Relaxed structures from a DFT study of Cu on W's site at the 1/2⟨111⟩ 71° mixed dislocation in W (Im-3m)

They can include metastable forms and reference structures, such as a clean host or a free molecule. Learned potentials proposed many of the starting structures, and made any amorphous part.

The defect in the dipole's cell (CuW608), relaxed in PBEsol with the first 426 atoms held:
609
Lattice="37.532 0 -0.4553 1.2473 31.2353 0.4388 0 0 8.1959" pbc="T T T"
W 36.922 8.81 -0.157
W 33.022 10.916 -0.154
W 36.726 13.341 -0.213
W 25.342 1.913 -0.13
W 33.29 2.059 -0.055
W 29.279 4.149 -0.1
W 21.42 4.219 -0.142
W 37.208 4.397 -0.07
W 25.363 6.362 -0.116
W 33.159 6.452 -0.11
W 17.566 6.561 -0.118
W 29.231 8.595 -0.12
W 21.526 8.669 -0.101
W 25.385 10.83 -0.106
W 17.797 11.057 -0.054
W 29.192 13.066 -0.135
W 21.614 13.177 -0.065
W 37.399 0.061 0.01
W 13.908 8.953 -0.039
W 6.756 9.249 0.12
W 10.371 11.446 0.058
W 2.994 11.273 0.212
W 26.29 24.372 0.174
W 22.369 26.709 0.159
W 22.564 31.059 0.244
W 3.523 6.744 0.343
W 26.559 28.706 0.284
W 30.724 26.583 0.443
W 30.574 30.956 0.372
W 3.838 2.419 0.469
W 34.691 28.949 0.456
W 7.907 4.784 0.565
W 35.304 20.107 0.642
W 34.958 24.601 0.555
W 20.04 2.066 0.737
W 11.978 2.424 0.666
W 35.546 11.012 0.735
W 35.432 15.554 0.689
W 31.661 17.626 0.715
W 31.445 22.164 0.694
W 27.98 1.911 0.811
W 24.043 4.155 0.781
W 31.907 4.207 0.823
W 16.131 4.413 0.751
W 27.957 6.356 0.797
W 20.171 6.474 0.792
W 35.771 6.537 0.798
W 12.288 6.76 0.789
W 24.091 8.611 0.802
W 31.803 8.641 0.783
W 16.423 8.842 0.838
W 27.934 10.818 0.79
W 20.313 10.959 0.836
W 24.13 13.098 0.822
W 31.718 13.124 0.751
W 27.919 15.289 0.785
W 24.166 17.601 0.849
W 27.91 19.725 0.782
W 35.968 2.169 0.872
W 12.826 11.303 0.92
W 20.399 15.504 0.876
W 24.369 22.143 0.865
W 9.076 9.259 1.008
W 1.271 26.945 0.972
W 5.451 11.428 1.072
W 1.678 13.475 1.123
W 1.591 18.018 1.079
W 25.101 26.576 1.12
W 21.138 28.942 1.104
W 1.912 8.925 1.174
W 25.244 30.956 1.188
W 2.36 4.516 1.311
W 6.277 6.861 1.318
W 29.261 28.708 1.277
W 33.258 31.059 1.315
W 2.561 0.18 1.399
W 6.558 2.53 1.437
W 29.542 24.377 1.395
W 33.459 26.722 1.402
W 37.383 29.07 1.386
W 37.806 20.226 1.523
W 33.908 22.313 1.539
W 37.581 24.701 1.46
W 14.682 2.297 1.61
W 10.719 4.663 1.593
W 34.229 13.221 1.635
W 37.92 15.684 1.569
W 34.142 17.763 1.59
W 30.37 19.81 1.641
W 22.698 1.971 1.667
W 30.627 1.967 1.747
W 26.66 4.128 1.707
W 18.784 4.309 1.671
W 34.549 4.293 1.742
W 22.768 6.404 1.702
W 30.556 6.389 1.712
W 14.949 6.658 1.708
W 26.66 8.584 1.707
W 18.968 8.748 1.732
W 34.368 8.715 1.682
W 30.483 10.849 1.685
W 22.843 10.88 1.731
W 26.659 13.057 1.709
W 30.436 15.331 1.663
W 26.661 17.521 1.716
W 26.745 21.979 1.705
W 11.452 9.096 1.848
W 15.3 11.17 1.795
W 19.111 13.28 1.779
W 22.894 15.396 1.759
W 22.994 19.936 1.793
W 7.911 11.514 1.931
W 23.532 24.479 1.924
W 4.376 9.074 2.019
W 4.16 13.613 1.998
W 23.842 28.814 2.048
W 19.877 31.177 2.043
W 0.517 11.131 2.072
W 27.912 26.455 2.149
W 27.909 30.916 2.146
W 0.861 6.637 2.158
W 31.981 28.82 2.245
W 35.952 31.177 2.249
W 1.129 2.289 2.257
W 5.096 4.655 2.27
W 36.144 26.841 2.329
W 9.261 2.533 2.429
W 36.43 22.428 2.415
W 32.297 24.494 2.371
W 17.369 2.176 2.541
W 9.531 6.867 2.54
W 36.726 13.341 2.519
W 32.94 15.429 2.542
W 36.627 17.897 2.471
W 32.826 19.965 2.501
W 25.342 1.913 2.602
W 29.279 4.149 2.632
W 21.42 4.219 2.59
W 13.451 4.529 2.555
W 25.363 6.362 2.616
W 33.159 6.452 2.622
W 17.566 6.561 2.614
W 29.231 8.595 2.612
W 21.526 8.669 2.631
W 36.922 8.81 2.575
W 25.385 10.83 2.626
W 33.022 10.916 2.578
W 29.192 13.066 2.597
W 25.4 15.314 2.639
W 29.167 17.53 2.582
W 29.065 21.989 2.593
W 37.399 0.061 2.742
W 33.29 2.059 2.677
W 37.208 4.397 2.662
W 13.908 8.953 2.693
W 17.797 11.057 2.678
W 21.614 13.177 2.667
W 21.683 17.723 2.705
W 25.449 19.793 2.655
W 10.371 11.446 2.79
W 2.529 29.18 2.769
W 6.756 9.249 2.852
W 2.994 11.273 2.944
W 2.88 15.809 2.904
W 26.289 24.372 2.905
W 22.369 26.709 2.891
W 26.559 28.706 3.016
W 22.564 31.059 2.976
W 3.523 6.744 3.075
W 30.574 30.956 3.104
W 3.838 2.419 3.201
W 30.724 26.583 3.175
W 34.69 28.949 3.188
W 7.907 4.784 3.297
W 34.958 24.601 3.287
W 11.978 2.424 3.398
W 35.432 15.554 3.421
W 31.661 17.626 3.447
W 35.304 20.107 3.374
W 31.445 22.164 3.426
W 27.98 1.911 3.543
W 20.04 2.066 3.469
W 24.043 4.155 3.513
W 16.131 4.413 3.483
W 27.957 6.356 3.529
W 20.171 6.474 3.524
W 35.771 6.537 3.53
W 12.288 6.76 3.521
W 24.091 8.611 3.534
W 31.803 8.641 3.515
W 27.934 10.818 3.522
W 35.546 11.012 3.467
W 31.718 13.124 3.483
W 27.919 15.289 3.517
W 27.909 19.725 3.514
W 35.968 2.169 3.604
W 31.907 4.207 3.555
W 16.423 8.842 3.57
W 20.313 10.959 3.568
W 24.13 13.098 3.554
W 20.399 15.504 3.608
W 24.166 17.601 3.581
W 24.369 22.143 3.597
W 9.076 9.259 3.741
W 12.826 11.303 3.652
W 1.271 26.945 3.704
W 5.451 11.428 3.804
W 1.591 18.018 3.811
W 21.138 28.942 3.835
W 1.912 8.925 3.906
W 1.678 13.475 3.855
W 25.101 26.576 3.852
W 25.244 30.956 3.92
W 2.36 4.516 4.043
W 6.277 6.861 4.05
W 29.261 28.708 4.009
W 33.258 31.059 4.047
W 2.561 0.18 4.131
W 29.542 24.378 4.127
W 33.459 26.722 4.134
W 37.383 29.07 4.118
W 6.558 2.53 4.169
W 37.581 24.701 4.192
W 14.682 2.297 4.342
W 10.719 4.663 4.325
W 37.92 15.684 4.301
W 34.142 17.763 4.322
W 37.806 20.226 4.255
W 33.908 22.313 4.271
W 22.698 1.971 4.399
W 26.66 4.128 4.439
W 18.784 4.309 4.403
W 22.768 6.404 4.434
W 30.556 6.389 4.444
W 14.949 6.658 4.44
W 26.66 8.584 4.439
W 34.368 8.715 4.414
W 30.483 10.849 4.417
W 26.659 13.057 4.441
W 34.229 13.221 4.367
W 30.436 15.331 4.395
W 26.661 17.521 4.448
W 30.37 19.81 4.373
W 26.745 21.979 4.436
W 30.627 1.967 4.479
W 34.549 4.293 4.474
W 18.968 8.748 4.464
W 22.843 10.88 4.463
W 15.3 11.17 4.526
W 19.111 13.28 4.511
W 22.894 15.396 4.491
W 22.995 19.936 4.525
W 11.452 9.096 4.58
W 7.911 11.514 4.663
W 4.16 13.613 4.73
W 23.532 24.479 4.656
W 4.376 9.074 4.751
W 0.517 11.131 4.804
W 23.842 28.814 4.78
W 19.877 31.177 4.775
W 0.861 6.637 4.89
W 27.912 26.455 4.881
W 27.908 30.916 4.878
W 1.129 2.289 4.989
W 5.096 4.655 5.002
W 31.981 28.82 4.977
W 35.952 31.177 4.981
W 36.43 22.428 5.147
W 32.297 24.494 5.102
W 36.144 26.841 5.061
W 9.261 2.533 5.161
W 36.627 17.897 5.203
W 32.826 19.965 5.233
W 25.342 1.913 5.334
W 17.369 2.176 5.273
W 21.42 4.219 5.322
W 13.451 4.529 5.287
W 25.363 6.362 5.348
W 17.566 6.561 5.346
W 9.53 6.866 5.272
W 29.231 8.595 5.344
W 36.922 8.81 5.307
W 33.022 10.916 5.31
W 29.192 13.066 5.329
W 36.726 13.341 5.251
W 32.94 15.429 5.274
W 29.167 17.53 5.314
W 29.065 21.989 5.325
W 33.29 2.059 5.409
W 29.279 4.149 5.364
W 37.207 4.397 5.394
W 33.159 6.452 5.354
W 21.526 8.669 5.363
W 13.908 8.953 5.425
W 25.385 10.83 5.358
W 17.797 11.057 5.41
W 21.614 13.177 5.399
W 25.4 15.314 5.371
W 21.683 17.723 5.437
W 25.449 19.793 5.387
W 37.399 0.061 5.474
W 10.371 11.446 5.522
W 2.529 29.18 5.501
W 6.756 9.249 5.584
W 2.88 15.809 5.636
W 26.29 24.372 5.637
W 22.369 26.709 5.623
W 2.994 11.273 5.676
W 26.559 28.706 5.748
W 22.564 31.059 5.708
W 3.523 6.744 5.807
W 30.574 30.956 5.836
W 3.838 2.419 5.933
W 30.724 26.583 5.907
W 34.69 28.949 5.92
W 7.907 4.784 6.029
W 34.958 24.601 6.019
W 11.978 2.424 6.13
W 35.304 20.107 6.106
W 20.04 2.066 6.201
W 24.043 4.155 6.245
W 16.131 4.413 6.215
W 31.803 8.641 6.246
W 35.546 11.012 6.199
W 31.718 13.124 6.215
W 27.919 15.289 6.249
W 35.432 15.554 6.153
W 31.661 17.626 6.179
W 27.909 19.725 6.246
W 31.445 22.164 6.158
W 27.98 1.911 6.275
W 35.968 2.169 6.336
W 31.907 4.207 6.287
W 27.957 6.356 6.261
W 20.171 6.474 6.256
W 35.771 6.537 6.262
W 12.288 6.76 6.253
W 24.091 8.611 6.266
W 16.423 8.842 6.302
W 27.934 10.818 6.254
W 20.313 10.959 6.3
W 24.13 13.098 6.286
W 20.399 15.504 6.34
W 24.166 17.601 6.313
W 24.369 22.143 6.329
W 12.826 11.303 6.384
W 1.271 26.945 6.436
W 9.076 9.26 6.472
W 5.451 11.428 6.536
W 1.591 18.018 6.543
W 1.912 8.925 6.638
W 1.678 13.475 6.587
W 25.101 26.576 6.584
W 21.138 28.942 6.567
W 29.261 28.708 6.741
W 25.244 30.956 6.652
W 2.36 4.516 6.775
W 6.277 6.861 6.782
W 33.258 31.059 6.779
W 2.561 0.18 6.863
W 6.558 2.53 6.901
W 29.542 24.377 6.859
W 37.581 24.701 6.924
W 33.459 26.722 6.866
W 37.383 29.07 6.85
W 37.92 15.684 7.033
W 37.806 20.226 6.987
W 33.908 22.313 7.003
W 22.698 1.971 7.132
W 14.682 2.297 7.074
W 18.784 4.309 7.135
W 10.719 4.663 7.057
W 34.368 8.715 7.146
W 30.483 10.849 7.149
W 34.229 13.221 7.099
W 30.436 15.331 7.127
W 34.142 17.763 7.054
W 30.37 19.81 7.105
W 30.627 1.967 7.211
W 26.66 4.128 7.171
W 34.549 4.293 7.206
W 22.768 6.404 7.166
W 30.556 6.389 7.176
W 14.949 6.658 7.172
W 26.66 8.584 7.171
W 18.968 8.748 7.196
W 22.843 10.88 7.195
W 26.659 13.057 7.173
W 19.111 13.28 7.243
W 22.894 15.396 7.223
W 26.661 17.521 7.18
W 26.745 21.979 7.169
W 11.452 9.096 7.312
W 15.3 11.17 7.259
W 22.995 19.936 7.257
W 7.911 11.514 7.395
W 23.532 24.479 7.388
W 4.376 9.074 7.483
W 0.517 11.131 7.536
W 4.16 13.613 7.462
W 23.842 28.814 7.512
W 19.877 31.177 7.507
W 0.861 6.637 7.622
W 27.912 26.455 7.613
W 27.909 30.916 7.61
W 1.129 2.289 7.721
W 5.096 4.655 7.734
W 31.981 28.82 7.709
W 35.952 31.177 7.713
W 32.297 24.494 7.835
W 36.144 26.841 7.793
W 9.261 2.532 7.893
W 36.627 17.897 7.935
W 36.43 22.428 7.879
W 17.369 2.176 8.005
W 13.451 4.529 8.019
W 9.531 6.866 8.004
W 32.94 15.429 8.006
W 29.167 17.53 8.046
W 32.826 19.965 7.965
W 25.4 15.314 8.103
W 25.449 19.793 8.119
W 29.065 21.989 8.057
W 21.683 17.723 8.169
W 2.529 29.18 8.234
W 2.88 15.809 8.368
W 6.654 13.71 0.131
W 7.911 0.322 0.568
W 15.942 0.06 0.671
W 16.619 13.395 0.892
W 16.706 17.962 0.935
W 20.52 20.069 0.919
W 9.16 13.718 0.997
W 12.926 15.847 0.956
W 9.164 18.185 1.004
W 5.342 20.393 1.029
W 12.963 20.388 0.967
W 1.454 22.524 1.032
W 16.849 22.491 0.982
W 9.194 22.654 0.988
W 20.871 24.581 1.006
W 5.268 24.849 1.003
W 13.035 24.806 0.993
W 17.033 26.928 1.043
W 9.162 27.108 1.007
W 5.194 29.272 0.968
W 13.121 29.263 1.047
W 5.386 15.908 1.051
W 10.575 0.28 1.526
W 15.42 15.737 1.838
W 19.199 17.848 1.822
W 11.654 13.641 1.864
W 7.903 15.953 1.93
W 11.693 18.145 1.893
W 15.504 20.28 1.88
W 7.889 20.424 1.926
W 19.395 22.397 1.876
W 4.02 22.598 1.932
W 11.729 22.628 1.922
W 15.647 24.765 1.925
W 7.865 24.879 1.918
W 3.916 27.031 1.891
W 11.779 27.081 1.934
W 7.841 29.325 1.904
W 4.105 18.116 1.963
W 19.687 26.825 1.963
W 15.779 29.171 1.978
W 5.247 0.281 2.342
W 13.254 0.179 2.469
W 14.136 13.517 2.74
W 17.91 15.621 2.723
W 10.42 15.928 2.806
W 14.201 18.072 2.777
W 6.632 18.175 2.848
W 18.022 20.185 2.767
W 10.438 20.412 2.817
W 21.91 22.286 2.753
W 6.602 22.644 2.832
W 14.291 22.57 2.812
W 18.252 24.675 2.831
W 2.663 24.787 2.824
W 10.458 24.874 2.827
W 6.544 27.09 2.813
W 10.478 29.323 2.843
W 6.654 13.71 2.863
W 2.8 20.323 2.868
W 14.393 27.009 2.852
W 18.45 29.061 2.905
W 7.912 0.321 3.3
W 15.942 0.06 3.404
W 16.619 13.394 3.624
W 9.161 13.719 3.729
W 12.927 15.846 3.688
W 16.707 17.961 3.668
W 9.168 18.193 3.74
W 20.519 20.069 3.651
W 12.976 20.361 3.72
W 16.839 22.491 3.717
W 9.164 22.655 3.743
W 20.869 24.581 3.738
W 5.266 24.848 3.735
W 13.051 24.832 3.748
W 9.167 27.1 3.743
W 5.194 29.271 3.7
W 5.386 15.909 3.783
W 5.34 20.393 3.762
W 1.454 22.523 3.765
W 17.033 26.929 3.777
W 13.123 29.264 3.78
W 10.575 0.28 4.258
W 11.655 13.641 4.596
W 15.42 15.737 4.57
W 19.199 17.848 4.554
W 11.69 18.144 4.623
W 15.505 20.282 4.609
W 19.395 22.397 4.608
W 11.73 22.629 4.634
W 7.866 24.883 4.647
W 3.915 27.031 4.623
W 7.841 29.326 4.635
W 7.903 15.952 4.661
W 4.105 18.116 4.695
W 7.89 20.421 4.654
W 4.021 22.598 4.663
W 15.647 24.762 4.653
W 19.687 26.825 4.695
W 11.775 27.081 4.662
W 15.778 29.171 4.709
W 5.247 0.281 5.074
W 13.255 0.18 5.201
W 14.137 13.516 5.472
W 17.91 15.62 5.455
W 10.421 15.929 5.538
W 14.206 18.063 5.512
W 18.02 20.185 5.5
W 21.911 22.286 5.485
W 6.545 27.088 5.546
W 6.654 13.71 5.595
W 6.632 18.176 5.581
W 2.799 20.323 5.6
W 10.45 20.438 5.571
W 6.592 22.644 5.567
W 14.26 22.57 5.567
W 18.25 24.676 5.563
W 2.661 24.786 5.556
W 10.474 24.848 5.581
W 14.399 27.017 5.588
W 18.451 29.063 5.637
W 10.479 29.322 5.576
W 7.912 0.321 6.032
W 15.942 0.061 6.136
W 16.62 13.394 6.356
W 12.926 15.848 6.42
W 16.706 17.963 6.4
W 20.519 20.07 6.383
W 12.979 20.355 6.449
W 16.849 22.491 6.443
W 5.195 29.271 6.432
W 9.16 13.72 6.461
W 5.386 15.909 6.515
W 9.164 18.185 6.465
W 5.343 20.392 6.493
W 1.453 22.524 6.497
W 9.155 22.656 6.47
W 20.869 24.581 6.47
W 5.269 24.849 6.467
W 13.054 24.839 6.475
W 17.033 26.927 6.508
W 9.161 27.108 6.468
W 13.121 29.263 6.511
W 10.575 0.281 6.99
W 11.655 13.64 7.328
W 15.42 15.737 7.301
W 19.199 17.848 7.286
W 15.502 20.282 7.342
W 19.395 22.397 7.341
W 7.904 15.953 7.394
W 4.104 18.116 7.427
W 11.691 18.146 7.356
W 7.892 20.424 7.388
W 4.021 22.598 7.394
Cu 11.732 22.627 7.373
W 15.644 24.762 7.387
W 7.868 24.88 7.38
W 19.687 26.825 7.427
W 3.915 27.031 7.355
W 11.777 27.078 7.396
W 15.778 29.171 7.44
W 7.841 29.325 7.368
W 5.246 0.281 7.806
W 13.255 0.178 7.933
W 14.136 13.517 8.204
W 17.909 15.621 8.187
W 14.205 18.064 8.246
W 18.019 20.184 8.232
W 21.912 22.286 8.216
W 10.421 15.93 8.27
W 6.633 18.177 8.312
W 2.801 20.323 8.332
W 10.434 20.406 8.284
W 6.592 22.644 8.302
W 14.3 22.571 8.28
W 18.249 24.676 8.295
W 2.663 24.786 8.288
W 10.455 24.881 8.294
W 14.399 27.017 8.323
W 6.545 27.088 8.278
W 10.48 29.321 8.307
W 18.45 29.061 8.369
